Relaxed point defects in TaNb2W2 (Cmcm)

Each is one defect in a periodic cell, named by the atoms that it adds and removes. Nearby atoms may have rearranged, and its site needn't be the most stable one. Unless it was free, the lattice is the bulk crystal's, which may come from another functional.

K in place of one Ta atom (KNb24Ta11W24), relaxed in r2SCAN:
60
Lattice="-9.7071 0 0 3.2357 0 9.198 8.0893 11.445 0" pbc="T T T"
W -8.067 1.109 1.145
W -4.853 1.108 1.15
Ta -6.429 3.359 1.15
Nb -4.853 5.775 1.148
Nb -1.664 5.873 1.145
W -3.239 8.034 1.149
W 3.238 8.027 1.149
Nb -1.618 10.318 1.149
Nb 1.621 10.288 1.15
Nb 4.847 10.274 1.15
W -1.64 1.104 1.156
Ta -3.275 3.36 1.151
K 0.001 3.628 1.152
Nb 1.653 5.86 1.151
W -0.002 8.049 1.15
Nb -6.471 1.123 3.448
Nb -3.232 1.115 3.445
Nb -3.232 5.661 3.449
Nb 3.234 5.66 3.441
W -0.001 10.32 3.447
W 6.474 10.309 3.446
Nb 0 1.137 3.45
W -4.852 3.391 3.452
W -1.671 3.397 3.527
W 1.674 3.4 3.524
Nb -0.001 5.696 3.508
Ta 4.852 8.049 3.461
Ta -1.621 8.072 3.452
Ta 1.62 8.067 3.457
W 3.236 10.303 3.456
W -4.852 1.106 5.744
W 1.617 1.115 5.75
Ta -3.233 3.371 5.748
Ta -0.005 3.367 5.749
Ta 3.245 3.366 5.749
Nb 4.854 5.777 5.74
W 0.001 8.043 5.75
W 3.235 8.034 5.749
W 6.473 8.033 5.747
Nb 4.854 10.29 5.748
Nb 8.089 10.302 5.742
W -1.617 1.106 5.752
Nb -1.615 5.782 5.756
Nb 1.617 5.778 5.751
Nb 1.617 10.305 5.756
Nb 3.235 1.137 8.049
W -1.618 3.392 8.046
W 1.564 3.4 7.975
W 4.907 3.397 7.971
Nb 3.234 5.695 7.988
Ta 1.616 8.074 8.043
Ta 4.855 8.063 8.042
Ta 8.086 8.054 8.035
W 6.472 10.304 8.041
W 9.708 10.312 8.05
Nb -3.238 1.122 8.05
Nb 0.003 1.117 8.054
Nb 0.002 5.664 8.054
Nb 6.467 5.66 8.051
W 3.234 10.318 8.05

K in place of one Nb atom (KNb23Ta12W24), relaxed in r2SCAN:
60
Lattice="-9.7071 0 0 3.2357 0 9.198 8.0893 11.445 0" pbc="T T T"
W -8.089 1.121 1.15
W -4.849 1.131 1.15
Ta -0.016 3.315 1.148
K 1.612 5.734 1.15
Nb -4.834 5.797 1.144
W -3.237 8.045 1.15
W -0.042 8.113 1.148
W 3.275 8.124 1.15
Nb -1.626 10.317 1.149
Nb 1.617 10.32 1.149
Nb 4.863 10.332 1.149
W -1.621 1.13 1.152
Ta -6.447 3.319 1.152
Ta -3.236 3.375 1.15
Nb -1.639 5.791 1.154
Nb -3.244 5.673 3.45
Ta 4.844 8.073 3.448
Nb -6.468 1.134 3.462
Nb -3.234 1.15 3.461
Nb -0.004 1.131 3.46
W -4.855 3.415 3.453
W -1.615 3.407 3.453
W 1.618 3.369 3.476
Nb -0.027 5.64 3.5
Nb 3.266 5.637 3.472
Ta -1.618 8.071 3.452
Ta 1.617 8.101 3.459
W 0.001 10.32 3.456
W 3.236 10.324 3.456
W 6.471 10.316 3.457
W -4.854 1.121 5.749
W -1.619 1.126 5.749
W 1.617 1.123 5.749
Ta -3.232 3.381 5.746
Ta 3.238 3.381 5.748
Nb -1.618 5.782 5.75
Nb 1.612 5.777 5.727
W 3.236 8.027 5.748
W 6.473 8.037 5.745
Nb 1.617 10.3 5.748
Nb 4.854 10.304 5.747
Nb 8.089 10.308 5.75
Ta -0.001 3.381 5.753
Nb 4.859 5.78 5.77
W -0.002 8.035 5.753
Nb -3.231 1.135 8.037
Nb 3.231 1.129 8.038
Nb 0.002 1.151 8.037
W -1.619 3.414 8.044
W 1.621 3.411 8.047
W 4.855 3.369 8.022
Nb 3.207 5.634 8.019
Nb 6.499 5.641 8.004
Nb 0.007 5.674 8.049
Ta 1.624 8.064 8.047
Ta 4.851 8.101 8.037
Ta 8.086 8.079 8.046
W 3.238 10.317 8.039
W 6.471 10.329 8.04
W 9.707 10.315 8.04

K in place of one W atom (KNb24Ta12W23), relaxed in r2SCAN:
60
Lattice="-9.7071 0 0 3.2357 0 9.198 8.0893 11.445 0" pbc="T T T"
W -4.814 1.134 1.147
Ta -6.423 3.431 1.148
Nb -4.84 5.805 1.149
Nb 1.665 10.244 1.149
K -8.091 1.052 1.151
W -1.65 1.134 1.156
Ta -3.233 3.402 1.152
Ta -0.045 3.432 1.154
Nb -1.626 5.796 1.152
Nb 1.619 5.774 1.151
W -3.232 8.031 1.152
W 0.006 8.027 1.151
W 3.239 8.034 1.151
Nb -1.65 10.244 1.153
Nb 4.86 10.303 1.151
W -4.852 3.429 3.446
Nb -6.428 1.147 3.494
Nb -3.234 1.147 3.456
Nb -0.036 1.148 3.509
W -1.613 3.426 3.454
W 1.62 3.437 3.471
Nb -3.233 5.674 3.459
Nb 0.001 5.674 3.457
Nb 3.245 5.676 3.451
Ta -1.615 8.056 3.459
Ta 1.624 8.055 3.455
Ta 4.857 8.069 3.458
W 0.007 10.282 3.483
W 3.238 10.315 3.45
W 6.483 10.314 3.451
W 1.621 1.136 5.746
Ta -3.229 3.398 5.739
Ta 3.24 3.391 5.748
Nb 1.624 5.783 5.748
W 0.005 8.033 5.748
Nb 1.624 10.3 5.749
Nb 4.861 10.299 5.738
W -4.849 1.135 5.754
W -1.615 1.137 5.752
Ta 0.002 3.398 5.764
Nb -1.611 5.79 5.752
Nb 4.857 5.784 5.75
W 3.24 8.03 5.752
W 6.476 8.03 5.752
Nb 8.092 10.299 5.762
Nb -3.194 1.149 7.996
Nb 0.007 1.148 8.046
Nb 3.2 1.144 8.005
W 4.856 3.435 8.029
Nb 0.004 5.675 8.041
Nb 3.236 5.67 8.047
Nb 6.479 5.68 8.045
Ta 1.619 8.054 8.044
Ta 4.86 8.055 8.043
Ta 8.093 8.072 8.043
W 3.245 10.281 8.017
W 6.471 10.317 8.048
W -1.616 3.433 8.051
W 1.622 3.424 8.051
W 9.717 10.315 8.051
